Relaxed structures from a DFT study of a vacancy of O at the 180° domain wall on (110) in polar orthorhombic (Pca21) Hf0.5Zr0.5O2

They can include metastable forms and reference structures, such as a clean host or a free molecule. Learned potentials proposed many of the starting structures, and made any amorphous part.

The defect with the wall at one place (Hf36O143Zr36, charge +2), relaxed in r2SCAN+rVV10:
215
Lattice="10.1258 0 0 5.0629 7.2776 0 0.0004 -2.2373 32.5797" pbc="T T T"
O 2.224 1.995 0.034
O 7.287 1.996 0.034
Zr 7.678 3.918 0.744
Zr 12.741 3.918 0.741
Zr 2.421 0.134 0.853
Zr 7.484 0.135 0.852
O 4.585 2.879 1.028
O 9.649 2.878 1.03
O 6.317 5.607 1.023
O 11.38 5.607 1.021
O 8.859 5.651 1.109
O 13.922 5.651 1.109
O 3.748 0.564 2.464
O 8.811 0.564 2.464
O 6.985 3.253 2.525
O 12.048 3.254 2.524
O 1.208 0.592 2.631
O 6.271 0.592 2.631
Hf 5.033 6.075 2.764
Hf 10.097 6.075 2.764
Hf 5.053 2.294 2.916
Hf 10.116 2.294 2.917
O 4.422 4.236 3.401
O 9.484 4.236 3.401
O 6.92 5.742 3.757
O 11.983 5.742 3.756
Zr 2.509 0.439 4.34
Zr 7.571 0.439 4.339
Zr 7.581 3.952 4.458
Zr 12.644 3.952 4.457
O 3.786 2.109 4.636
O 8.849 2.109 4.637
O 6.303 2.224 4.717
O 11.366 2.224 4.717
O 9.427 6.646 4.668
O 14.489 6.647 4.668
O 3.777 4.301 6.131
O 8.84 4.302 6.132
O 1.812 -0.171 6.167
O 6.875 -0.17 6.167
O 6.292 4.422 6.204
O 11.354 4.422 6.203
Hf 5.042 2.581 6.386
Hf 10.105 2.581 6.386
Hf 5.025 6.087 6.519
Hf 10.088 6.087 6.519
O 4.384 0.772 7.041
O 9.448 0.773 7.042
O 6.928 2.278 7.391
O 11.991 2.278 7.389
Zr 7.558 4.23 7.934
Zr 12.621 4.23 7.932
Zr 2.469 0.458 8.083
Zr 7.531 0.458 8.083
O 8.788 5.938 8.211
O 13.85 5.938 8.209
O 4.448 3.229 8.308
O 9.511 3.231 8.308
O 6.235 5.962 8.393
O 11.298 5.962 8.393
O 1.204 0.884 9.73
O 6.265 0.883 9.731
O 3.754 0.932 9.825
O 8.817 0.933 9.825
O 7.072 3.59 9.803
O 12.134 3.589 9.8
Hf 9.966 6.405 9.99
Hf 15.027 6.405 9.988
Hf 5.1 2.61 10.118
Hf 10.163 2.611 10.118
O 4.727 4.534 10.758
O 9.793 4.534 10.762
O 7.899 6.131 10.894
O 12.959 6.132 10.894
Zr 2.45 0.781 11.549
Zr 7.513 0.783 11.549
Zr 7.696 4.269 11.664
Zr 12.758 4.269 11.66
O 0.466 -0.257 11.878
O 5.528 -0.253 11.883
O 3.808 2.464 11.872
O 8.87 2.467 11.873
O 6.331 2.502 11.969
O 11.395 2.503 11.967
O 6.36 4.7 13.31
O 11.42 4.707 13.304
O 3.11 0.109 13.383
O 8.171 0.122 13.383
O 8.902 4.735 13.491
O 13.965 4.733 13.478
Hf 5.073 2.943 13.574
Hf 10.137 2.946 13.57
Hf 5.039 -0.83 13.735
Hf 10.102 -0.834 13.731
O 5.666 1.107 14.276
O 10.736 1.104 14.263
O 3.192 2.605 14.622
O 8.255 2.608 14.631
Zr 7.579 4.589 15.149
Zr 12.645 4.598 15.137
Zr 2.495 0.83 15.269
Zr 7.562 0.826 15.279
O 1.23 -1.037 15.484
O 6.295 -1.02 15.494
O 5.728 3.503 15.518
O 10.798 3.506 15.506
O 3.775 -0.894 15.607
O 8.842 -0.897 15.575
O 11.379 1.144 16.982
O 6.306 1.181 17.02
O 8.23 3.99 17.011
O 13.323 4.002 16.972
O 3.785 1.27 17.129
O 8.861 1.265 17.086
Hf 10.121 -0.552 17.198
Hf 5.05 -0.525 17.212
Hf 5.029 2.967 17.334
Hf 10.087 2.95 17.309
O 10.752 4.918 17.846
O 5.715 4.883 17.879
O 8.312 -0.859 18.313
O 3.288 -0.872 18.424
Zr 2.516 1.114 18.809
Zr 7.6 1.097 18.815
Zr 7.544 4.596 18.913
Zr 12.569 4.652 18.862
O 11.323 2.746 19.03
O 5.824 -0.007 19.24
O 10.858 -0.017 19.164
O 6.233 2.725 19.22
O 8.817 2.896 19.18
O 3.71 2.964 19.153
O 11.33 4.847 20.587
O 6.25 4.973 20.626
O 8.318 0.579 20.67
O 3.499 0.71 20.655
O 8.775 4.971 20.745
O 13.861 5.099 20.742
Hf 10.116 3.149 20.822
Hf 4.898 3.408 20.779
Hf 4.954 -0.741 20.888
Hf 10.117 -0.515 20.976
O 10.899 1.391 21.445
O 8.345 2.862 21.946
O 3.193 2.958 21.94
O 6.288 -0.478 22.444
Zr 7.556 4.791 22.499
Zr 12.568 4.866 22.512
Zr 2.571 1.086 22.58
O 1.268 -0.743 22.673
Zr 7.754 1.104 22.692
O 5.824 3.407 22.651
O 3.803 -0.677 22.793
O 10.796 3.778 22.759
O 8.88 -0.627 22.861
O 6.378 1.37 24.244
O 11.422 1.421 24.227
O 13.462 4.275 24.227
O 3.842 1.529 24.31
O 8.365 4.247 24.258
O 8.932 1.533 24.384
Hf 5.076 -0.296 24.481
Hf 10.195 -0.316 24.519
Hf 5.115 3.18 24.623
Hf 10.186 3.215 24.635
O 5.872 5.117 24.937
O 10.986 5.2 24.92
O 3.284 -0.619 25.517
O 8.374 -0.615 25.549
Zr 2.582 1.339 26.104
Zr 7.632 1.327 26.136
Zr 7.653 4.85 26.221
Zr 12.735 4.863 26.211
O 6.376 3.028 26.317
O 11.444 3.051 26.311
O 5.785 0.246 26.402
O 10.893 0.225 26.411
O 3.871 3.135 26.417
O 8.932 3.153 26.44
O 6.357 5.185 27.835
O 11.425 5.199 27.828
O 8.359 0.744 27.913
O 3.293 0.754 27.898
O 8.909 5.332 27.939
O 13.978 5.326 27.94
Hf 5.098 3.473 28.149
Hf 10.167 3.483 28.15
Hf 5.122 -0.294 28.273
Hf 10.189 -0.297 28.28
O 5.793 1.675 28.735
O 10.85 1.676 28.731
O 8.284 3.176 29.112
O 13.341 3.177 29.104
Zr 7.645 5.125 29.697
Zr 12.707 5.129 29.695
O 1.363 -0.437 29.928
O 6.426 -0.435 29.93
Zr 2.614 1.357 29.852
Zr 7.678 1.358 29.862
O 5.689 4.132 30.035
O 10.754 4.139 30.035
O 3.913 -0.407 30.121
O 8.979 -0.41 30.125
O 3.876 1.793 31.456
O 8.94 1.793 31.461
O 8.125 4.499 31.533
O 13.187 4.498 31.531
O 6.386 1.841 31.554
O 11.449 1.841 31.55
Hf 5.236 0.035 31.754
Hf 10.301 0.035 31.757
Hf 5.033 3.513 31.882
Hf 10.097 3.514 31.881
O 0.339 -1.841 32.479
O 5.402 -1.84 32.48

The defect with the wall at one place (Hf36O143Zr36, charge +2), relaxed in r2SCAN+rVV10:
215
Lattice="10.1258 0 0 5.0629 7.2776 0 0.0004 -2.2373 32.5797" pbc="T T T"
O 2.276 2.019 0.049
O 7.342 2.021 0.048
Zr 7.724 3.949 0.705
Zr 12.787 3.947 0.705
Zr 2.478 0.158 0.819
Zr 7.542 0.157 0.815
O 4.645 2.91 1.033
O 9.71 2.913 1.039
O 6.367 5.633 1.028
O 11.429 5.63 1.027
O 8.906 5.668 1.124
O 13.968 5.669 1.122
O 3.814 0.587 2.466
O 8.88 0.595 2.459
O 7.066 3.286 2.539
O 12.127 3.274 2.539
O 1.273 0.622 2.647
O 6.335 0.62 2.633
Hf 5.099 6.111 2.726
Hf 10.164 6.108 2.73
Hf 5.134 2.331 2.886
Hf 10.198 2.335 2.891
O 4.501 4.269 3.418
O 9.571 4.271 3.432
O 6.981 5.773 3.787
O 12.045 5.77 3.778
Zr 2.595 0.476 4.305
Zr 7.655 0.485 4.293
Zr 7.674 3.991 4.434
Zr 12.742 3.995 4.425
O 3.881 2.127 4.64
O 8.942 2.144 4.65
O 6.395 2.268 4.731
O 9.509 6.667 4.673
O 14.564 6.671 4.662
O 11.462 2.271 4.763
O 6.977 -0.111 6.128
O 3.857 4.308 6.138
O 1.944 -0.124 6.167
O 8.931 4.345 6.176
O 6.376 4.429 6.242
O 11.452 4.435 6.285
Hf 5.116 2.612 6.354
Hf 10.187 2.639 6.368
Hf 5.15 6.115 6.464
Hf 10.208 6.132 6.49
O 4.458 0.77 7.036
O 9.548 0.804 7.002
O 6.924 2.305 7.47
O 11.948 2.292 7.581
Zr 7.731 0.539 8.018
Zr 7.637 4.261 7.971
Zr 12.721 4.279 7.965
Zr 2.63 0.483 8.069
O 14.04 5.91 8.186
O 4.378 3.147 8.32
O 6.42 6.06 8.336
O 11.527 6.13 8.309
O 9.411 3.157 8.396
O 9.004 5.889 8.377
O 8.97 0.733 9.743
O 3.924 0.859 9.782
O 6.919 3.744 9.826
O 11.736 3.876 9.811
O 1.399 0.857 9.902
O 6.439 0.985 9.899
Hf 10.339 6.572 9.935
Hf 10.283 2.424 10.044
Hf 5.12 6.313 9.977
Hf 5.12 2.648 10.132
O 4.338 4.555 10.601
O 6.891 6.026 11.102
O 12.044 6.123 11.097
O 8.949 2.687 11.599
Zr 2.618 0.677 11.654
Zr 7.732 0.753 11.668
Zr 12.666 4.25 11.736
O 4.349 -0.708 11.806
O 3.844 2.421 11.829
Zr 7.483 4.269 11.847
O 9.504 -0.336 11.915
O 11.434 2.487 11.948
O 6.357 2.538 12.017
O 1.809 0.135 13.413
O 6.836 0.162 13.383
O 8.859 4.534 13.4
O 13.941 4.585 13.382
O 6.305 4.698 13.539
O 11.394 4.694 13.466
Hf 10.16 2.869 13.637
Hf 5.042 2.849 13.674
Hf 5.059 -0.933 13.779
Hf 10.114 -0.898 13.79
O 4.302 1.003 14.092
O 9.313 1.087 14.073
O 11.952 2.547 14.673
O 6.863 2.55 14.704
Zr 7.605 4.492 15.291
Zr 12.655 4.504 15.259
Zr 2.521 0.738 15.377
Zr 7.564 0.75 15.366
O 8.856 -1.061 15.466
O 8.861 6.193 15.472
O 1.242 -0.959 15.595
O 6.303 -0.978 15.572
O 4.344 3.391 15.566
O 9.451 3.411 15.557
O 3.818 1.074 16.99
O 8.875 1.087 16.982
O 6.322 1.214 17.095
O 11.391 1.221 17.093
O 6.878 3.91 17.068
O 11.944 3.92 17.053
Hf 5.076 -0.638 17.304
Hf 10.133 -0.628 17.304
Hf 5.048 2.869 17.435
Hf 10.115 2.872 17.428
O 4.387 4.842 17.885
O 9.444 4.841 17.889
O 1.89 -0.935 18.267
O 6.959 -0.934 18.259
Zr 7.593 1.018 18.85
Zr 2.529 1.014 18.851
Zr 7.559 4.524 19.016
Zr 12.623 4.524 19.007
O 3.748 2.73 19.082
O 8.811 2.732 19.084
O 4.484 0.021 19.189
O 9.546 0.029 19.19
O 6.258 2.757 19.28
O 11.324 2.76 19.275
O 6.298 4.961 20.616
O 11.362 4.961 20.61
O 2.049 0.389 20.687
O 7.113 0.389 20.685
O 8.851 5.009 20.708
O 13.914 5.009 20.704
Hf 4.937 3.203 20.912
Hf 10.001 3.203 20.908
Hf 5.141 -0.597 21.036
Hf 10.203 -0.596 21.035
O 4.772 1.326 21.633
O 9.835 1.328 21.634
O 7.95 2.926 21.769
O 13.014 2.926 21.769
Zr 7.559 4.849 22.478
Zr 12.622 4.849 22.475
Zr 2.69 1.065 22.587
Zr 7.753 1.066 22.586
O 1.315 -0.696 22.843
O 3.857 -0.74 22.757
O 6.378 -0.696 22.843
O 8.92 -0.74 22.755
O 5.588 3.808 22.764
O 10.652 3.809 22.762
O 6.426 1.495 24.198
O 11.489 1.495 24.198
O 8.253 4.185 24.259
O 13.315 4.186 24.258
O 3.903 1.523 24.365
O 8.966 1.523 24.364
Hf 5.141 -0.271 24.497
Hf 10.204 -0.271 24.498
Hf 10.185 3.225 24.65
Hf 5.121 3.225 24.651
O 5.753 5.167 25.135
O 10.816 5.168 25.135
O 3.254 -0.605 25.491
O 8.317 -0.604 25.49
Zr 2.603 1.37 26.074
Zr 7.666 1.37 26.073
Zr 7.657 4.883 26.192
Zr 12.72 4.883 26.191
O 5.811 0.3 26.402
O 10.874 0.3 26.402
O 6.389 3.04 26.37
O 11.452 3.04 26.37
O 3.872 3.155 26.451
O 8.935 3.155 26.451
O 3.299 0.76 27.902
O 8.363 0.76 27.902
O 6.398 5.232 27.866
O 11.46 5.232 27.865
O 8.946 5.353 27.938
O 14.009 5.353 27.937
Hf 5.132 3.512 28.12
Hf 10.195 3.512 28.12
Hf 5.15 -0.26 28.253
Hf 10.213 -0.26 28.253
O 5.79 1.704 28.776
O 10.853 1.703 28.775
O 8.31 3.208 29.125
O 13.373 3.208 29.123
Zr 7.68 5.161 29.669
Zr 12.743 5.16 29.667
Zr 2.643 1.388 29.818
Zr 7.706 1.388 29.818
O 1.387 -0.41 29.945
O 6.451 -0.409 29.943
O 5.726 4.161 30.043
O 10.789 4.16 30.042
O 3.94 -0.386 30.127
O 9.003 -0.386 30.127
O 3.908 1.813 31.465
O 8.972 1.812 31.466
O 8.166 4.519 31.538
O 13.229 4.518 31.535
O 6.42 1.863 31.56
O 11.484 1.861 31.56
Hf 5.273 0.057 31.722
Hf 10.335 0.057 31.725
Hf 5.075 3.54 31.852
Hf 10.138 3.539 31.853
O 0.382 -1.814 32.497
O 5.448 -1.815 32.493

The defect with the wall at one place (Hf36O143Zr36, charge +2), relaxed in r2SCAN+rVV10:
215
Lattice="10.1258 0 0 5.0629 7.2776 0 0.0004 -2.2373 32.5797" pbc="T T T"
O 2.211 2.003 0.042
O 7.274 2.003 0.041
Zr 7.663 3.928 0.731
Zr 12.727 3.928 0.732
Zr 2.407 0.142 0.844
Zr 7.47 0.141 0.843
O 4.573 2.887 1.032
O 9.636 2.888 1.032
O 6.301 5.614 1.027
O 11.364 5.614 1.026
O 8.843 5.657 1.115
O 13.906 5.657 1.115
O 3.733 0.572 2.469
O 8.796 0.572 2.469
O 6.976 3.263 2.529
O 12.039 3.262 2.529
O 1.193 0.601 2.635
O 6.256 0.601 2.635
Hf 5.02 6.086 2.754
Hf 10.083 6.086 2.755
Hf 5.042 2.305 2.909
Hf 10.105 2.305 2.909
O 4.413 4.247 3.411
O 9.476 4.247 3.411
O 6.907 5.754 3.764
O 11.97 5.753 3.763
Zr 2.497 0.451 4.33
Zr 7.56 0.451 4.329
Zr 7.57 3.963 4.447
Zr 12.634 3.962 4.447
O 3.777 2.117 4.641
O 8.84 2.117 4.639
O 6.294 2.233 4.723
O 11.357 2.233 4.723
O 9.413 6.656 4.672
O 14.475 6.654 4.672
O 3.763 4.308 6.139
O 8.825 4.311 6.138
O 1.802 -0.162 6.173
O 6.864 -0.162 6.17
O 6.277 4.431 6.207
O 11.341 4.43 6.207
Hf 5.031 2.591 6.378
Hf 10.092 2.592 6.376
Hf 5.014 6.097 6.51
Hf 10.076 6.097 6.511
O 9.438 0.783 7.047
O 4.375 0.784 7.051
O 6.918 2.29 7.395
O 11.976 2.289 7.401
Zr 7.545 4.239 7.929
Zr 12.61 4.24 7.926
Zr 2.458 0.467 8.073
Zr 7.522 0.467 8.068
O 8.778 5.947 8.214
O 13.842 5.945 8.212
O 4.441 3.24 8.317
O 9.498 3.239 8.312
O 6.227 5.967 8.399
O 11.292 5.966 8.397
O 1.193 0.886 9.736
O 6.253 0.896 9.725
O 3.745 0.946 9.834
O 8.81 0.939 9.822
O 7.061 3.597 9.811
O 12.13 3.589 9.81
Hf 9.956 6.413 9.976
Hf 15.016 6.41 9.98
Hf 5.089 2.623 10.117
Hf 10.154 2.619 10.109
O 4.716 4.542 10.781
O 9.788 4.543 10.765
O 7.89 6.136 10.903
O 12.946 6.137 10.892
Zr 2.441 0.789 11.539
Zr 7.503 0.797 11.525
Zr 7.69 4.276 11.663
Zr 12.747 4.276 11.652
O 0.45 -0.256 11.884
O 5.514 -0.241 11.873
O 3.803 2.474 11.907
O 8.867 2.475 11.87
O 6.328 2.522 11.986
O 11.388 2.495 11.979
O 8.159 0.136 13.35
O 6.352 4.724 13.346
O 11.426 4.693 13.304
O 3.068 0.122 13.389
O 8.902 4.726 13.485
O 13.951 4.727 13.521
Hf 10.138 2.948 13.569
Hf 5.074 2.97 13.579
Hf 5.016 -0.839 13.708
Hf 10.082 -0.827 13.727
O 5.639 1.117 14.253
O 10.723 1.084 14.287
O 8.276 2.618 14.639
O 3.249 2.603 14.749
Zr 7.496 0.855 15.227
Zr 7.596 4.588 15.178
Zr 12.64 4.604 15.168
Zr 2.468 0.804 15.278
O 6.26 -1.053 15.431
O 8.772 -0.834 15.528
O 10.843 3.486 15.511
O 3.751 -0.897 15.555
O 5.806 3.487 15.581
O 6.233 6.199 15.626
O 6.264 1.067 16.958
O 11.312 1.199 16.995
O 8.307 4.058 17.029
O 13.601 4.177 17.012
Hf 9.962 -0.37 17.148
O 3.711 1.184 17.108
O 8.792 1.315 17.101
Hf 5.051 -0.635 17.192
Hf 4.952 2.749 17.25
Hf 10.115 2.976 17.341
O 10.882 4.876 17.82
O 3.275 -0.926 18.312
O 8.254 -0.834 18.303
O 6.286 3.014 18.806
Zr 2.493 1.007 18.865
Zr 7.504 1.08 18.877
Zr 12.691 4.576 18.944
O 0.755 -0.366 19.019
O 11.392 2.747 19.043
O 5.731 -0.009 19.127
Zr 7.754 4.593 19.055
O 3.803 2.815 19.155
O 8.88 2.861 19.223
O 3.3 0.462 20.625
O 8.397 0.487 20.593
O 6.373 4.863 20.6
O 11.417 4.913 20.588
O 13.965 5.019 20.678
Hf 5.077 3.195 20.844
O 8.929 5.023 20.751
Hf 10.195 3.174 20.883
Hf 5.119 -0.569 21.001
Hf 10.174 -0.603 20.988
O 10.936 1.33 21.305
O 5.927 1.413 21.282
O 3.293 2.866 21.886
O 8.381 2.87 21.917
Zr 7.626 4.82 22.498
Zr 12.704 4.833 22.466
Zr 2.587 1.07 22.592
Zr 7.669 1.081 22.581
O 1.312 -0.756 22.679
O 6.38 -0.733 22.674
O 3.869 -0.619 22.811
O 8.934 -0.638 22.788
O 5.791 3.727 22.759
O 10.9 3.705 22.77
O 6.359 1.41 24.201
O 11.417 1.395 24.21
O 13.424 4.26 24.242
O 3.841 1.539 24.341
O 8.909 1.532 24.341
O 8.365 4.252 24.256
Hf 5.112 -0.305 24.515
Hf 10.169 -0.315 24.514
Hf 5.117 3.201 24.634
Hf 10.185 3.197 24.642
O 5.823 5.156 25.062
O 10.879 5.157 25.059
O 3.271 -0.617 25.519
O 8.329 -0.617 25.512
Zr 2.582 1.338 26.098
Zr 7.644 1.343 26.096
Zr 7.65 4.862 26.224
Zr 12.71 4.862 26.215
O 6.377 3.028 26.328
O 11.44 3.026 26.326
O 5.793 0.273 26.413
O 10.854 0.266 26.413
O 3.859 3.146 26.436
O 8.924 3.142 26.441
O 11.422 5.201 27.849
O 3.279 0.753 27.904
O 8.34 0.752 27.902
O 6.359 5.201 27.853
O 8.909 5.338 27.944
O 13.971 5.338 27.939
Hf 5.094 3.488 28.141
Hf 10.158 3.488 28.144
Hf 5.116 -0.282 28.271
Hf 10.177 -0.282 28.271
O 5.767 1.687 28.757
O 10.831 1.686 28.755
O 8.272 3.188 29.115
O 13.334 3.188 29.114
Zr 7.636 5.139 29.692
Zr 12.7 5.139 29.689
Zr 2.603 1.369 29.845
Zr 7.665 1.369 29.844
O 1.35 -0.426 29.937
O 6.413 -0.427 29.936
O 5.677 4.146 30.041
O 10.742 4.145 30.042
O 3.901 -0.4 30.126
O 8.964 -0.4 30.125
O 3.861 1.8 31.464
O 8.923 1.8 31.463
O 8.111 4.505 31.538
O 13.174 4.506 31.536
O 6.372 1.849 31.557
O 11.435 1.849 31.557
Hf 5.224 0.043 31.747
Hf 10.287 0.043 31.747
Hf 5.02 3.522 31.873
Hf 10.083 3.522 31.874
O 0.325 -1.832 32.487
O 5.388 -1.832 32.487

The defect with the wall at one place (Hf36O143Zr36, charge +2), relaxed in r2SCAN+rVV10:
215
Lattice="10.1258 0 0 5.0629 7.2776 0 0.0004 -2.2373 32.5797" pbc="T T T"
O 2.212 2.005 0.043
O 7.275 2.005 0.043
Zr 7.664 3.929 0.734
Zr 12.727 3.929 0.734
Zr 2.409 0.142 0.844
Zr 7.472 0.142 0.843
O 4.576 2.889 1.033
O 9.639 2.889 1.033
O 6.303 5.615 1.027
O 11.366 5.615 1.027
O 8.844 5.657 1.116
O 13.907 5.657 1.115
O 3.737 0.572 2.466
O 8.8 0.572 2.465
O 6.977 3.263 2.533
O 12.04 3.262 2.533
O 1.196 0.6 2.639
O 6.258 0.6 2.639
Hf 5.021 6.085 2.754
Hf 10.084 6.085 2.755
Hf 5.045 2.306 2.91
Hf 10.108 2.306 2.909
O 4.409 4.246 3.412
O 9.473 4.246 3.413
O 6.899 5.747 3.771
O 11.963 5.747 3.769
Zr 2.5 0.451 4.33
Zr 7.563 0.451 4.329
Zr 7.574 3.965 4.454
Zr 12.637 3.964 4.453
O 3.779 2.116 4.64
O 8.842 2.117 4.639
O 6.295 2.243 4.731
O 11.358 2.242 4.731
O 9.409 6.646 4.669
O 14.472 6.645 4.668
O 1.804 -0.153 6.156
O 6.865 -0.154 6.153
O 3.763 4.302 6.15
O 8.826 4.303 6.151
O 6.281 4.42 6.246
O 11.344 4.42 6.243
Hf 5.023 2.588 6.38
Hf 10.085 2.588 6.378
Hf 5.021 6.097 6.509
Hf 10.082 6.096 6.51
O 4.352 0.769 7.022
O 9.414 0.769 7.019
O 6.865 2.279 7.44
O 11.924 2.278 7.443
Zr 7.546 4.235 7.964
Zr 12.609 4.236 7.96
Zr 2.486 0.478 8.074
Zr 7.548 0.476 8.068
O 13.892 5.911 8.247
O 4.333 3.157 8.332
O 9.395 3.156 8.33
O 8.827 5.914 8.25
O 6.281 6.026 8.358
O 11.343 6.023 8.353
O 3.739 0.817 9.78
O 8.809 0.808 9.771
O 6.255 0.943 9.843
O 6.847 3.635 9.823
O 11.914 3.626 9.822
O 1.197 0.935 9.855
Hf 5.017 6.378 9.997
Hf 10.077 6.379 9.998
Hf 4.999 2.614 10.149
Hf 10.066 2.608 10.141
O 4.355 4.579 10.692
O 9.419 4.578 10.687
O 11.956 6.078 11.031
O 6.887 6.077 11.056
Zr 7.53 0.755 11.54
Zr 2.473 0.746 11.562
Zr 7.514 4.257 11.714
Zr 12.575 4.256 11.701
O 4.41 -0.249 11.948
O 3.717 2.456 11.879
O 8.775 2.451 11.85
O 9.478 -0.256 11.956
O 6.225 2.484 12.048
O 11.293 2.462 12.053
O 7.046 0.094 13.413
O 6.245 4.679 13.399
O 11.315 4.67 13.36
O 1.981 0.078 13.469
O 8.805 4.716 13.465
O 13.865 4.716 13.482
Hf 4.901 2.929 13.627
Hf 9.952 2.916 13.612
Hf 5.076 -0.882 13.73
Hf 10.134 -0.872 13.73
O 9.801 1.049 14.441
O 4.772 1.063 14.432
O 7.873 2.647 14.533
O 2.858 2.638 14.597
Zr 7.602 0.787 15.245
Zr 7.512 4.573 15.199
Zr 12.562 4.58 15.177
Zr 2.585 0.765 15.294
O 3.774 -1.003 15.48
O 8.81 -0.98 15.468
O 10.591 3.544 15.507
O 6.292 -1.023 15.575
O 5.556 3.575 15.598
O 1.225 -1.039 15.738
O 6.306 1.143 16.917
O 11.366 1.267 16.926
O 8.191 3.992 17.045
O 13.383 4 17.018
Hf 10.007 -0.33 17.118
O 3.759 1.162 17.131
O 8.818 1.314 17.107
Hf 5.062 -0.606 17.197
Hf 4.948 2.754 17.301
Hf 10.097 2.991 17.363
O 10.778 4.88 17.897
O 8.27 -0.867 18.241
O 3.241 -0.927 18.28
Zr 2.493 1.022 18.864
Zr 7.528 1.086 18.856
O 6.281 2.999 18.872
Zr 12.665 4.581 18.941
O 0.726 -0.288 19
O 5.743 0.019 19.11
O 11.384 2.737 19.071
Zr 7.754 4.593 19.053
O 3.8 2.828 19.176
O 8.874 2.85 19.23
O 3.284 0.458 20.615
O 8.367 0.475 20.581
O 6.364 4.906 20.584
O 11.41 4.927 20.598
O 8.928 5.029 20.75
O 13.958 5.027 20.677
Hf 5.08 3.21 20.849
Hf 10.19 3.182 20.888
Hf 5.12 -0.558 21
Hf 10.166 -0.593 20.986
O 10.911 1.336 21.332
O 5.888 1.412 21.317
O 3.282 2.872 21.886
O 8.36 2.876 21.907
Zr 7.627 4.834 22.495
Zr 12.702 4.84 22.463
Zr 2.582 1.079 22.593
Zr 7.659 1.089 22.581
O 1.309 -0.75 22.683
O 6.376 -0.73 22.68
O 3.868 -0.61 22.804
O 8.931 -0.628 22.783
O 5.788 3.747 22.757
O 10.892 3.713 22.774
O 6.357 1.419 24.203
O 11.417 1.403 24.213
O 13.421 4.268 24.242
O 3.839 1.546 24.341
O 8.906 1.54 24.338
O 8.362 4.26 24.253
Hf 5.11 -0.298 24.514
Hf 10.167 -0.307 24.512
Hf 5.114 3.21 24.634
Hf 10.182 3.204 24.644
O 5.818 5.163 25.066
O 10.874 5.164 25.064
O 3.268 -0.61 25.516
O 8.325 -0.609 25.509
Zr 2.581 1.345 26.098
Zr 7.643 1.349 26.095
Zr 7.647 4.869 26.223
Zr 12.709 4.869 26.214
O 6.375 3.035 26.328
O 11.438 3.032 26.329
O 5.791 0.279 26.413
O 10.852 0.272 26.413
O 8.922 3.148 26.441
O 3.857 3.152 26.436
O 3.278 0.757 27.904
O 8.339 0.757 27.902
O 6.359 5.207 27.854
O 11.422 5.207 27.851
O 8.908 5.342 27.944
O 13.971 5.343 27.939
Hf 5.093 3.493 28.14
Hf 10.158 3.493 28.145
Hf 5.116 -0.277 28.271
Hf 10.177 -0.277 28.27
O 5.767 1.691 28.757
O 10.831 1.691 28.756
O 8.273 3.192 29.117
O 13.334 3.192 29.115
Zr 7.636 5.143 29.692
Zr 12.7 5.143 29.69
Zr 2.603 1.373 29.845
Zr 7.665 1.373 29.844
O 1.35 -0.422 29.938
O 6.413 -0.423 29.937
O 5.678 4.148 30.042
O 10.743 4.148 30.043
O 3.901 -0.396 30.126
O 8.964 -0.396 30.125
O 3.861 1.802 31.465
O 8.924 1.801 31.465
O 8.112 4.508 31.538
O 13.176 4.509 31.537
O 6.373 1.85 31.558
O 11.436 1.85 31.558
Hf 5.225 0.045 31.748
Hf 10.287 0.045 31.748
Hf 5.021 3.524 31.873
Hf 10.084 3.524 31.874
O 0.327 -1.83 32.488
O 5.39 -1.831 32.488
